Relaxed structures: V4AuAlC2

In V4AuAlC2, every C atom was replaced by B, Si or Ge. Each began in the structure of V4AuAlC2, and the atoms and the lattice relaxed within its symmetry.

V4AuAlC2 (P-6m2), relaxed in PBEsol (our DFT code):
{"group": "P-6m2", "cell": {"a": 2.9, "c": 13.084}, "sites": [["Al", "1b", 0, 0, 0.5], ["Au", "1e", "2/3", "1/3", 0], ["C", "2h", "1/3", "2/3", 0.2519], ["V", "2g", 0, 0, 0.1701], ["V", "2i", "2/3", "1/3", 0.3356]]}

V4AuAlC2 (P-6m2), relaxed in LDA (Quantum ESPRESSO):
{"group": "P-6m2", "cell": {"a": 2.878, "c": 12.957}, "sites": [["Al", "1b", 0, 0, 0.5], ["Au", "1e", "2/3", "1/3", 0], ["C", "2h", "1/3", "2/3", 0.252], ["V", "2g", 0, 0, 0.1697], ["V", "2i", "2/3", "1/3", 0.3359]]}

V4AuAlC2 (P-6m2), relaxed in OFR2 (VASP):
{"group": "P-6m2", "cell": {"a": 2.911, "c": 13.099}, "sites": [["Al", "1b", 0, 0, 0.5], ["Au", "1e", "2/3", "1/3", 0], ["C", "2h", "1/3", "2/3", 0.2517], ["V", "2g", 0, 0, 0.1694], ["V", "2i", "2/3", "1/3", 0.3364]]}

V4AuAlC2 (P-6m2), relaxed in HSE06 (our DFT code):
{"group": "P-6m2", "cell": {"a": 2.901, "c": 13.073}, "sites": [["Al", "1b", 0, 0, 0.5], ["Au", "1e", "2/3", "1/3", 0], ["C", "2h", "1/3", "2/3", 0.2526], ["V", "2g", 0, 0, 0.1723], ["V", "2i", "2/3", "1/3", 0.3362]]}

V4AuAlB2 (P-6m2), relaxed in PBEsol (our DFT code):
{"group": "P-6m2", "cell": {"a": 2.944, "c": 13.252}, "sites": [["Al", "1b", 0, 0, 0.5], ["Au", "1e", "2/3", "1/3", 0], ["B", "2h", "1/3", "2/3", 0.2528], ["V", "2g", 0, 0, 0.1656], ["V", "2i", "2/3", "1/3", 0.3407]]}

V4AuAlB2 (P-6m2), relaxed in LDA (Quantum ESPRESSO):
{"group": "P-6m2", "cell": {"a": 2.921, "c": 13.117}, "sites": [["Al", "1b", 0, 0, 0.5], ["Au", "1e", "2/3", "1/3", 0], ["B", "2h", "1/3", "2/3", 0.2529], ["V", "2g", 0, 0, 0.1653], ["V", "2i", "2/3", "1/3", 0.3409]]}

V4AuAlB2 (P-6m2), relaxed in OFR2 (VASP):
{"group": "P-6m2", "cell": {"a": 2.954, "c": 13.261}, "sites": [["Al", "1b", 0, 0, 0.5], ["Au", "1e", "2/3", "1/3", 0], ["B", "2h", "1/3", "2/3", 0.2527], ["V", "2g", 0, 0, 0.1653], ["V", "2i", "2/3", "1/3", 0.3411]]}

V4AuAlB2 (P-6m2), relaxed in HSE06 (our DFT code):
{"group": "P-6m2", "cell": {"a": 2.943, "c": 13.263}, "sites": [["Al", "1b", 0, 0, 0.5], ["Au", "1e", "2/3", "1/3", 0], ["B", "2h", "1/3", "2/3", 0.2542], ["V", "2g", 0, 0, 0.1678], ["V", "2i", "2/3", "1/3", 0.3417]]}

V4AuAlSi2 (P-6m2), unstable to distortion according to a learned potential, relaxed in PBEsol (our DFT code):
{"group": "P-6m2", "cell": {"a": 3.247, "c": 13.175}, "sites": [["Al", "1b", 0, 0, 0.5], ["Au", "1e", "2/3", "1/3", 0], ["Si", "2h", "1/3", "2/3", 0.2532], ["V", "2g", 0, 0, 0.1467], ["V", "2i", "2/3", "1/3", 0.3579]]}

V4AuAlSi2 (P-6m2), unstable to distortion according to a learned potential, relaxed in LDA (Quantum ESPRESSO):
{"group": "P-6m2", "cell": {"a": 3.227, "c": 12.985}, "sites": [["Al", "1b", 0, 0, 0.5], ["Au", "1e", "2/3", "1/3", 0], ["Si", "2h", "1/3", "2/3", 0.2534], ["V", "2g", 0, 0, 0.1466], ["V", "2i", "2/3", "1/3", 0.3581]]}

V4AuAlSi2 (P-6m2), unstable to distortion according to a learned potential, relaxed in OFR2 (VASP):
{"group": "P-6m2", "cell": {"a": 3.265, "c": 13.157}, "sites": [["Al", "1b", 0, 0, 0.5], ["Au", "1e", "2/3", "1/3", 0], ["Si", "2h", "1/3", "2/3", 0.2531], ["V", "2g", 0, 0, 0.1457], ["V", "2i", "2/3", "1/3", 0.3582]]}

V4AuAlSi2 (P-6m2), unstable to distortion according to a learned potential, relaxed in HSE06 (our DFT code):
{"group": "P-6m2", "cell": {"a": 3.24, "c": 13.296}, "sites": [["Al", "1b", 0, 0, 0.5], ["Au", "1e", "2/3", "1/3", 0], ["Si", "2h", "1/3", "2/3", 0.2552], ["V", "2g", 0, 0, 0.1471], ["V", "2i", "2/3", "1/3", 0.3596]]}

V4AuAlGe2 (P-6m2), relaxed in PBEsol (our DFT code):
{"group": "P-6m2", "cell": {"a": 2.77, "c": 17.233}, "sites": [["Al", "1b", 0, 0, 0.5], ["Au", "1e", "2/3", "1/3", 0], ["Ge", "2h", "1/3", "2/3", 0.2526], ["V", "2g", 0, 0, 0.1312], ["V", "2i", "2/3", "1/3", 0.3752]]}

V4AuAlGe2 (P-6m2), relaxed in LDA (Quantum ESPRESSO):
{"group": "P-6m2", "cell": {"a": 2.746, "c": 17.066}, "sites": [["Al", "1b", 0, 0, 0.5], ["Au", "1e", "2/3", "1/3", 0], ["Ge", "2h", "1/3", "2/3", 0.2527], ["V", "2g", 0, 0, 0.1312], ["V", "2i", "2/3", "1/3", 0.3752]]}

V4AuAlGe2 (P-6m2), relaxed in OFR2 (VASP):
{"group": "P-6m2", "cell": {"a": 2.772, "c": 17.29}, "sites": [["Al", "1b", 0, 0, 0.5], ["Au", "1e", "2/3", "1/3", 0], ["Ge", "2h", "1/3", "2/3", 0.2525], ["V", "2g", 0, 0, 0.1314], ["V", "2i", "2/3", "1/3", 0.3753]]}

V4AuAlGe2 (P-6m2), relaxed in HSE06 (our DFT code):
{"group": "P-6m2", "cell": {"a": 2.768, "c": 17.374}, "sites": [["Al", "1b", 0, 0, 0.5], ["Au", "1e", "2/3", "1/3", 0], ["Ge", "2h", "1/3", "2/3", 0.2523], ["V", "2g", 0, 0, 0.1324], ["V", "2i", "2/3", "1/3", 0.3754]]}

V4AuAlB2 (P-6m2), held on the lattice of V4AuAlC2, relaxed in r2SCAN (our DFT code):
{"group": "P-6m2", "cell": {"a": 2.916, "c": 13.158}, "sites": [["Al", "1b", 0, 0, 0.5], ["Au", "1e", "2/3", "1/3", 0], ["B", "2h", "1/3", "2/3", 0.2535], ["V", "2g", 0, 0, 0.1657], ["V", "2i", "2/3", "1/3", 0.3422]]}

V4AuAlB2 (P-6m2), held on the lattice of V4AuAlC2, relaxed in PBEsol (our DFT code):
{"group": "P-6m2", "cell": {"a": 2.9, "c": 13.085}, "sites": [["Al", "1b", 0, 0, 0.5], ["Au", "1e", "2/3", "1/3", 0], ["B", "2h", "1/3", "2/3", 0.2535], ["V", "2g", 0, 0, 0.1652], ["V", "2i", "2/3", "1/3", 0.3422]]}

V4AuAlB2 (P-6m2), held on the lattice of V4AuAlC2, relaxed in LDA (Quantum ESPRESSO):
{"group": "P-6m2", "cell": {"a": 2.878, "c": 12.958}, "sites": [["Al", "1b", 0, 0, 0.5], ["Au", "1e", "2/3", "1/3", 0], ["B", "2h", "1/3", "2/3", 0.2536], ["V", "2g", 0, 0, 0.1649], ["V", "2i", "2/3", "1/3", 0.3426]]}

V4AuAlB2 (P-6m2), held on the lattice of V4AuAlC2, relaxed in OFR2 (VASP):
{"group": "P-6m2", "cell": {"a": 2.911, "c": 13.099}, "sites": [["Al", "1b", 0, 0, 0.5], ["Au", "1e", "2/3", "1/3", 0], ["B", "2h", "1/3", "2/3", 0.2533], ["V", "2g", 0, 0, 0.1649], ["V", "2i", "2/3", "1/3", 0.3425]]}

V4AuAlB2 (P-6m2), held on the lattice of V4AuAlC2, relaxed in HSE06 (our DFT code):
{"group": "P-6m2", "cell": {"a": 2.901, "c": 13.073}, "sites": [["Al", "1b", 0, 0, 0.5], ["Au", "1e", "2/3", "1/3", 0], ["B", "2h", "1/3", "2/3", 0.2547], ["V", "2g", 0, 0, 0.1671], ["V", "2i", "2/3", "1/3", 0.3431]]}
